Relaxed crystal structures

MnNi2Al2 (I4mm), relaxed in r2SCAN:
{"group": "I4mm", "cell": {"a": 2.82, "c": 15.683}, "sites": [["Mn", "2a", 0, 0, 0], ["Al", "2a", 0, 0, 0.6181], ["Ni", "2a", 0, 0, 0.2115], ["Al", "2a", 0, 0, 0.805], ["Ni", "2a", 0, 0, 0.3977]]}

MnRhCuAl2 (I4mm), relaxed in r2SCAN:
{"group": "I4mm", "cell": {"a": 2.971, "c": 15.194}, "sites": [["Mn", "2a", 0, 0, 0], ["Al", "2a", 0, 0, 0.61], ["Rh", "2a", 0, 0, 0.2069], ["Al", "2a", 0, 0, 0.8058], ["Cu", "2a", 0, 0, 0.3998]]}

MnRhAuAl2 (I4mm), relaxed in r2SCAN:
{"group": "I4mm", "cell": {"a": 2.999, "c": 16.257}, "sites": [["Mn", "2a", 0, 0, 0], ["Al", "2a", 0, 0, 0.6016], ["Rh", "2a", 0, 0, 0.1931], ["Al", "2a", 0, 0, 0.7825], ["Au", "2a", 0, 0, 0.3853]]}

MnRhZnAl2 (I4mm), relaxed in r2SCAN:
{"group": "I4mm", "cell": {"a": 2.988, "c": 15.326}, "sites": [["Mn", "2a", 0, 0, 0], ["Al", "2a", 0, 0, 0.6018], ["Rh", "2a", 0, 0, 0.2005], ["Al", "2a", 0, 0, 0.7938], ["Zn", "2a", 0, 0, 0.4002]]}

MnNiRhAl2 (I4mm), relaxed in r2SCAN:
{"group": "I4mm", "cell": {"a": 2.97, "c": 14.738}, "sites": [["Mn", "2a", 0, 0, 0], ["Al", "2a", 0, 0, 0.6099], ["Rh", "2a", 0, 0, 0.2098], ["Al", "2a", 0, 0, 0.8122], ["Ni", "2a", 0, 0, 0.4046]]}

MnCuAl (Imma), relaxed in r2SCAN:
{"group": "Imma", "cell": {"a": 4.856, "b": 5.034, "c": 6.798}, "sites": [["Mn", "4e", 0, 0.25, 0.6243], ["Al", "4a", 0, 0, 0], ["Cu", "4c", 0.25, 0.25, 0.25]]}

MnNiAl (Imma), relaxed in r2SCAN:
{"group": "Imma", "cell": {"a": 4.836, "b": 4.99, "c": 6.543}, "sites": [["Mn", "4e", 0, 0.25, 0.6156], ["Al", "4a", 0, 0, 0], ["Ni", "4c", 0.25, 0.25, 0.25]]}

Mn2NiCuAl2 (C2/m), relaxed in r2SCAN:
{"group": "C2/m", "cell": {"a": 8.235, "b": 5.019, "c": 4.841, "beta": 125.84}, "sites": [["Mn", "4i", 0.3697, 0, 0.622], ["Al", "4e", 0.25, 0.25, 0], ["Ni", "2a", 0, 0, 0], ["Cu", "2c", 0, 0, 0.5]]}

MnCoAl (Imma), relaxed in r2SCAN:
{"group": "Imma", "cell": {"a": 4.78, "b": 5.057, "c": 6.632}, "sites": [["Mn", "4e", 0, 0.25, 0.6155], ["Al", "4a", 0, 0, 0], ["Co", "4c", 0.25, 0.25, 0.25]]}

MnNi3Al2 (P4/mmm), relaxed in r2SCAN:
{"group": "P4/mmm", "cell": {"a": 2.896, "c": 8.55}, "sites": [["Mn", "1a", 0, 0, 0], ["Ni", "2h", 0.5, 0.5, 0.1717], ["Al", "2g", 0, 0, 0.3345], ["Ni", "1d", 0.5, 0.5, 0.5]]}

MnNiCu2Al2 (P4/mmm), relaxed in r2SCAN:
{"group": "P4/mmm", "cell": {"a": 2.887, "c": 9.056}, "sites": [["Mn", "1a", 0, 0, 0], ["Cu", "2h", 0.5, 0.5, 0.1796], ["Al", "2g", 0, 0, 0.3434], ["Ni", "1d", 0.5, 0.5, 0.5]]}

MnRuCuAl2 (I4mm), relaxed in r2SCAN:
{"group": "I4mm", "cell": {"a": 3.043, "c": 14.565}, "sites": [["Mn", "2a", 0, 0, 0], ["Al", "2a", 0, 0, 0.6123], ["Ru", "2a", 0, 0, 0.2034], ["Al", "2a", 0, 0, 0.8022], ["Cu", "2a", 0, 0, 0.3997]]}
